Relaxed structures: Im-3m Mo(110) on Pnma Ni2Si(101)

9 cells of Mo(110) on 2 of Ni2Si(101), with [1-12] along [010]; the film is strained by +4.5% and −4.1% in the plane and −0.5% along its normal. The learned potential PET-MAD placed the film on the substrate, for up to three pairs of terminations. DFT then relaxed up to 6 Å on each side of the interface, with the rest of the substrate held and the rest of the film rigid, and the same atoms of each slab alone.

The interface (Mo54Ni48Si24), relaxed in r2SCAN+rVV10:
126
Lattice="7.396 0 0 0 8.5488 0 0 0 38.4" pbc="T T F"
Si 0.926 2.954 7.38
Si 4.624 2.954 7.38
Ni 2.775 1.335 7.661
Ni 6.473 1.335 7.661
Ni 2.778 7.258 7.948
Ni 6.476 7.258 7.948
Ni 0.925 5.243 7.978
Ni 4.623 5.243 7.978
Si 0.929 8.526 8.004
Si 4.627 8.526 8.004
Ni 2.774 3.58 8.516
Ni 6.472 3.58 8.516
Ni 0.924 1.874 9.414
Ni 4.622 1.874 9.414
Si 2.775 5.613 9.463
Si 6.473 5.613 9.463
Ni 0.925 6.948 9.776
Ni 4.623 6.948 9.776
Ni 2.773 0.247 9.888
Ni 6.471 0.247 9.888
Ni 0.926 4.3 10.262
Ni 4.624 4.3 10.262
Si 2.773 2.557 10.57
Si 6.471 2.557 10.57
Si 0.924 0.142 11.253
Si 4.622 0.142 11.253
Ni 2.773 6.946 11.535
Ni 6.471 6.946 11.535
Ni 0.923 2.444 11.937
Ni 4.621 2.444 11.937
Ni 2.774 4.376 11.973
Ni 6.472 4.376 11.973
Si 0.925 5.721 12.144
Si 4.623 5.721 12.144
Ni 2.773 0.786 12.439
Ni 6.471 0.786 12.439
Ni 0.921 7.717 13.293
Ni 4.623 7.697 13.318
Si 2.772 2.787 13.624
Si 6.471 2.781 13.644
Ni 0.919 4.122 13.881
Ni 4.628 4.129 13.869
Ni 2.685 6.042 13.883
Ni 6.56 6.029 13.872
Ni 0.928 1.514 14.24
Ni 4.616 1.561 14.252
Si 2.753 8.361 14.511
Si 6.491 8.356 14.519
Si 4.625 6.036 15.101
Si 0.934 5.787 15.523
Ni 2.716 4.144 15.611
Ni 6.527 4.136 15.656
Ni 4.633 8.305 15.864
Ni 0.916 8.264 15.966
Ni 2.738 1.465 16.094
Ni 6.501 1.506 16.073
Si 0.939 2.841 16.136
Si 4.608 2.717 16.24
Ni 2.827 6.724 16.308
Ni 6.434 6.67 16.282
Ni 4.589 4.859 16.99
Si 6.67 8.458 17.821
Si 2.648 8.47 17.857
Ni 4.66 0.994 17.971
Ni 0.894 1.593 18.024
Ni 3.088 3.062 18.004
Ni 0.809 4.152 17.982
Ni 0.88 6.784 17.963
Ni 4.7 7.048 18.024
Ni 5.963 3.039 18.092
Si 2.713 5.343 18.053
Si 6.354 5.389 18.2
Mo 4.222 4.997 20.042
Mo 6.542 1.247 20.072
Mo 1.604 0.2 20.166
Mo 4.127 2.191 20.168
Mo 1.66 3.037 20.16
Mo 1.615 5.889 20.245
Mo 6.57 6.986 20.163
Mo 4.042 7.925 20.206
Mo 6.661 4.01 20.305
Mo 5.335 0.256 22.345
Mo 5.348 5.951 22.345
Mo 2.863 1.218 22.378
Mo 0.424 2.132 22.377
Mo 5.346 3.089 22.363
Mo 2.901 4.05 22.354
Mo 0.425 5.006 22.397
Mo 2.888 6.889 22.358
Mo 0.394 7.862 22.37
Mo 1.652 0.244 24.577
Mo 6.578 1.201 24.586
Mo 4.111 2.151 24.578
Mo 1.645 3.103 24.584
Mo 6.58 4.046 24.591
Mo 4.114 4.998 24.574
Mo 1.652 5.955 24.578
Mo 6.572 6.898 24.578
Mo 4.112 7.85 24.577
Mo 5.345 0.25 26.787
Mo 2.88 1.2 26.787
Mo 0.414 2.15 26.787
Mo 5.345 3.1 26.787
Mo 2.88 4.05 26.787
Mo 0.414 5 26.787
Mo 5.345 5.95 26.787
Mo 2.88 6.899 26.787
Mo 0.414 7.849 26.787
Mo 1.648 0.251 29.009
Mo 6.579 1.201 29.009
Mo 4.113 2.151 29.009
Mo 1.648 3.101 29.009
Mo 6.579 4.051 29.009
Mo 4.113 5.001 29.009
Mo 1.648 5.951 29.009
Mo 6.579 6.9 29.009
Mo 4.113 7.85 29.009
Mo 5.345 0.249 31.108
Mo 2.88 1.199 31.108
Mo 0.415 2.148 31.108
Mo 5.345 3.098 31.108
Mo 2.88 4.048 31.108
Mo 0.415 4.998 31.108
Mo 5.345 5.948 31.108
Mo 2.88 6.898 31.108
Mo 0.415 7.848 31.108

The strained slab of Im-3m Mo(110) alone (Mo54), relaxed in r2SCAN+rVV10:
54
Lattice="7.396 0 0 0 8.5488 0 0 0 24" pbc="T T F"
Mo 1.656 0.27 6.561
Mo 6.587 1.22 6.561
Mo 4.121 2.17 6.561
Mo 1.656 3.12 6.561
Mo 6.587 4.069 6.561
Mo 4.121 5.019 6.561
Mo 1.656 5.969 6.561
Mo 6.587 6.919 6.561
Mo 4.121 7.869 6.561
Mo 5.354 0.27 8.654
Mo 2.889 1.22 8.654
Mo 0.424 2.17 8.654
Mo 5.354 3.119 8.654
Mo 2.889 4.069 8.654
Mo 0.424 5.019 8.654
Mo 5.354 5.969 8.654
Mo 2.889 6.919 8.654
Mo 0.424 7.869 8.654
Mo 1.657 0.27 10.887
Mo 6.588 1.22 10.887
Mo 4.122 2.17 10.887
Mo 1.657 3.12 10.887
Mo 6.588 4.07 10.887
Mo 4.122 5.02 10.887
Mo 1.657 5.97 10.887
Mo 6.588 6.919 10.887
Mo 4.122 7.869 10.887
Mo 5.354 0.27 13.098
Mo 2.889 1.22 13.098
Mo 0.424 2.17 13.098
Mo 5.354 3.12 13.098
Mo 2.889 4.07 13.098
Mo 0.424 5.02 13.098
Mo 5.354 5.97 13.098
Mo 2.889 6.919 13.098
Mo 0.424 7.869 13.098
Mo 1.657 0.271 15.32
Mo 6.588 1.221 15.32
Mo 4.123 2.171 15.32
Mo 1.657 3.121 15.32
Mo 6.588 4.071 15.32
Mo 4.123 5.021 15.32
Mo 1.657 5.971 15.32
Mo 6.588 6.92 15.32
Mo 4.123 7.87 15.32
Mo 5.355 0.269 17.42
Mo 2.89 1.218 17.42
Mo 0.424 2.168 17.42
Mo 5.355 3.118 17.42
Mo 2.89 4.068 17.42
Mo 0.424 5.018 17.42
Mo 5.355 5.968 17.42
Mo 2.89 6.918 17.42
Mo 0.424 7.867 17.42

The interface (Mo54Ni48Si24), relaxed in r2SCAN+rVV10:
126
Lattice="7.396 0 0 0 8.5488 0 0 0 38.4" pbc="T T F"
Ni 0.926 1.71 7.481
Ni 4.624 1.71 7.481
Si 2.774 5.544 7.695
Si 6.472 5.544 7.695
Ni 2.776 0.118 7.804
Ni 6.474 0.118 7.804
Ni 0.925 6.783 7.862
Ni 4.623 6.783 7.862
Ni 0.925 4.254 8.106
Ni 4.623 4.254 8.106
Si 2.776 2.715 8.193
Si 6.474 2.715 8.193
Si 0.926 0.128 9.127
Si 4.624 0.128 9.127
Ni 2.773 6.991 9.586
Ni 6.471 6.991 9.586
Ni 0.925 2.457 9.834
Ni 4.623 2.457 9.834
Ni 2.774 4.326 9.884
Ni 6.472 4.326 9.884
Si 0.926 5.678 10.031
Si 4.624 5.678 10.031
Ni 2.774 0.793 10.375
Ni 6.472 0.793 10.375
Ni 0.924 7.662 11.236
Ni 4.622 7.662 11.236
Si 2.774 2.738 11.537
Si 6.472 2.738 11.537
Ni 0.925 4.089 11.726
Ni 4.623 4.089 11.726
Ni 2.772 5.996 11.81
Ni 6.47 5.996 11.81
Ni 0.924 1.487 12.147
Ni 4.622 1.487 12.147
Si 2.773 8.341 12.413
Si 6.471 8.341 12.413
Si 0.921 5.842 13.203
Si 4.622 5.87 13.175
Ni 2.766 4.104 13.455
Ni 6.471 4.098 13.467
Ni 0.923 8.163 13.779
Ni 4.625 8.186 13.828
Ni 2.772 1.524 13.901
Ni 6.466 1.523 13.92
Si 0.921 2.862 14.145
Si 4.617 2.851 14.156
Ni 2.775 6.519 14.364
Ni 6.466 6.516 14.373
Ni 4.612 4.868 15.213
Ni 0.916 4.84 15.274
Si 2.794 8.499 15.573
Si 6.451 8.485 15.596
Ni 0.914 1.224 15.767
Ni 2.798 3.188 15.773
Ni 6.41 3.183 15.825
Ni 4.63 1.288 15.893
Ni 0.93 7.23 16.046
Ni 4.617 7.192 16.112
Si 2.767 5.522 16.439
Si 6.455 5.49 16.444
Si 0.896 2.937 17.237
Ni 2.746 1.421 17.583
Ni 6.501 1.423 17.706
Si 4.614 2.889 17.655
Ni 2.751 7.342 17.838
Ni 6.506 7.289 17.839
Si 0.913 0.095 17.947
Ni 4.587 5.409 17.89
Ni 0.917 5.645 17.898
Si 4.645 8.54 17.963
Ni 2.62 3.946 18.093
Ni 6.571 3.953 18.167
Mo 1.177 1.814 19.928
Mo 3.58 0.774 20.081
Mo 1.122 4.549 20.106
Mo 6.154 5.622 20.071
Mo 3.664 6.493 20.077
Mo 1.136 7.362 20.085
Mo 6.138 8.477 20.091
Mo 6.042 2.64 20.165
Mo 3.733 3.666 20.187
Mo 7.351 0.801 22.27
Mo 4.863 1.74 22.31
Mo 2.401 2.702 22.27
Mo 7.327 3.647 22.27
Mo 4.881 4.617 22.291
Mo 2.415 5.559 22.26
Mo 7.339 6.503 22.286
Mo 4.865 7.461 22.262
Mo 2.389 8.421 22.254
Mo 3.633 0.807 24.49
Mo 1.17 1.758 24.489
Mo 6.103 2.705 24.499
Mo 3.635 3.659 24.493
Mo 1.172 4.601 24.495
Mo 6.102 5.559 24.488
Mo 3.63 6.514 24.485
Mo 1.172 7.455 24.492
Mo 6.102 8.403 24.495
Mo 7.334 0.807 26.698
Mo 4.869 1.757 26.698
Mo 2.403 2.707 26.698
Mo 7.334 3.656 26.698
Mo 4.869 4.606 26.698
Mo 2.403 5.556 26.698
Mo 7.334 6.506 26.698
Mo 4.869 7.456 26.698
Mo 2.403 8.406 26.698
Mo 3.637 0.808 28.92
Mo 1.172 1.758 28.92
Mo 6.102 2.708 28.92
Mo 3.637 3.658 28.92
Mo 1.172 4.607 28.92
Mo 6.102 5.557 28.92
Mo 3.637 6.507 28.92
Mo 1.172 7.457 28.92
Mo 6.102 8.407 28.92
Mo 7.334 0.805 31.02
Mo 4.869 1.755 31.02
Mo 2.404 2.705 31.02
Mo 7.334 3.655 31.02
Mo 4.869 4.605 31.02
Mo 2.404 5.554 31.02
Mo 7.334 6.504 31.02
Mo 4.869 7.454 31.02
Mo 2.404 8.404 31.02

The interface (Mo54Ni48Si24), relaxed in r2SCAN+rVV10:
126
Lattice="7.396 0 0 0 8.5488 0 0 0 38.4" pbc="T T F"
Ni 2.773 3.513 7.179
Ni 6.471 3.513 7.179
Ni 0.926 1.841 7.849
Ni 4.625 1.841 7.849
Si 2.774 5.562 8.139
Si 6.472 5.562 8.139
Ni 2.775 0.141 8.248
Ni 6.473 0.141 8.248
Ni 0.925 6.814 8.353
Ni 4.623 6.814 8.353
Ni 0.924 4.253 8.614
Ni 4.622 4.253 8.614
Si 2.776 2.387 9.016
Si 6.474 2.387 9.016
Si 0.926 0.18 9.57
Si 4.624 0.18 9.57
Ni 2.773 6.994 10.046
Ni 6.471 6.994 10.046
Ni 0.925 2.462 10.392
Ni 4.623 2.462 10.392
Ni 2.774 4.328 10.369
Ni 6.472 4.328 10.369
Si 0.926 5.694 10.529
Si 4.624 5.694 10.529
Ni 2.775 0.793 10.878
Ni 6.473 0.793 10.878
Ni 0.924 7.696 11.709
Ni 4.622 7.696 11.709
Si 2.774 2.76 12.067
Si 6.472 2.76 12.067
Ni 0.925 4.123 12.232
Ni 4.623 4.123 12.232
Ni 2.772 6.021 12.308
Ni 6.47 6.021 12.308
Ni 0.924 1.52 12.656
Ni 4.622 1.52 12.656
Si 2.773 8.341 12.933
Si 6.471 8.341 12.933
Si 0.91 5.892 13.704
Si 4.632 5.903 13.686
Ni 2.77 4.141 13.994
Ni 6.466 4.133 13.989
Ni 0.914 8.216 14.298
Ni 4.635 8.214 14.316
Ni 6.472 1.546 14.421
Ni 2.77 1.554 14.43
Si 0.923 2.874 14.615
Si 4.619 2.861 14.631
Ni 2.775 6.573 14.821
Ni 6.464 6.532 14.911
Ni 0.891 4.821 15.736
Ni 4.623 4.83 15.709
Si 2.767 8.52 16.084
Si 6.474 8.509 16.089
Ni 0.929 1.331 16.309
Ni 4.61 1.29 16.339
Ni 2.77 3.241 16.38
Ni 6.456 3.165 16.368
Ni 0.936 7.201 16.512
Ni 4.609 7.18 16.564
Si 2.748 5.514 16.854
Si 6.447 5.368 16.991
Si 4.663 2.986 17.966
Si 0.89 3.09 18.042
Ni 6.515 1.419 18.119
Ni 2.722 1.534 18.13
Ni 4.515 5.29 18.239
Si 4.627 0.038 18.347
Si 0.922 0.066 18.341
Ni 0.954 5.44 18.255
Ni 6.501 7.22 18.256
Ni 2.748 7.322 18.255
Mo 3.465 3.47 20.215
Mo 0.971 1.632 20.345
Mo 5.978 5.385 20.331
Mo 5.857 2.558 20.37
Mo 0.955 4.35 20.436
Mo 3.466 6.268 20.406
Mo 0.976 7.185 20.401
Mo 3.4 0.588 20.459
Mo 5.958 8.307 20.479
Mo 7.152 0.627 22.595
Mo 4.657 1.605 22.559
Mo 2.211 2.522 22.587
Mo 7.132 3.462 22.579
Mo 4.675 4.418 22.55
Mo 2.23 5.348 22.552
Mo 7.147 6.297 22.578
Mo 4.691 7.245 22.567
Mo 2.202 8.222 22.583
Mo 3.446 0.613 24.789
Mo 0.978 1.571 24.791
Mo 5.906 2.522 24.785
Mo 3.442 3.468 24.784
Mo 0.976 4.417 24.796
Mo 5.908 5.363 24.786
Mo 3.443 6.315 24.784
Mo 0.98 7.259 24.787
Mo 5.907 8.219 24.784
Mo 7.142 0.617 26.993
Mo 4.677 1.567 26.993
Mo 2.212 2.517 26.993
Mo 7.142 3.467 26.993
Mo 4.677 4.417 26.993
Mo 2.212 5.366 26.993
Mo 7.142 6.316 26.993
Mo 4.677 7.266 26.993
Mo 2.212 8.216 26.993
Mo 3.445 0.618 29.215
Mo 0.98 1.568 29.215
Mo 5.911 2.518 29.215
Mo 3.445 3.468 29.215
Mo 0.98 4.418 29.215
Mo 5.911 5.367 29.215
Mo 3.445 6.317 29.215
Mo 0.98 7.267 29.215
Mo 5.911 8.217 29.215
Mo 7.143 0.615 31.315
Mo 4.678 1.565 31.315
Mo 2.212 2.515 31.315
Mo 7.143 3.465 31.315
Mo 4.678 4.415 31.315
Mo 2.212 5.365 31.315
Mo 7.143 6.315 31.315
Mo 4.678 7.264 31.315
Mo 2.212 8.214 31.315
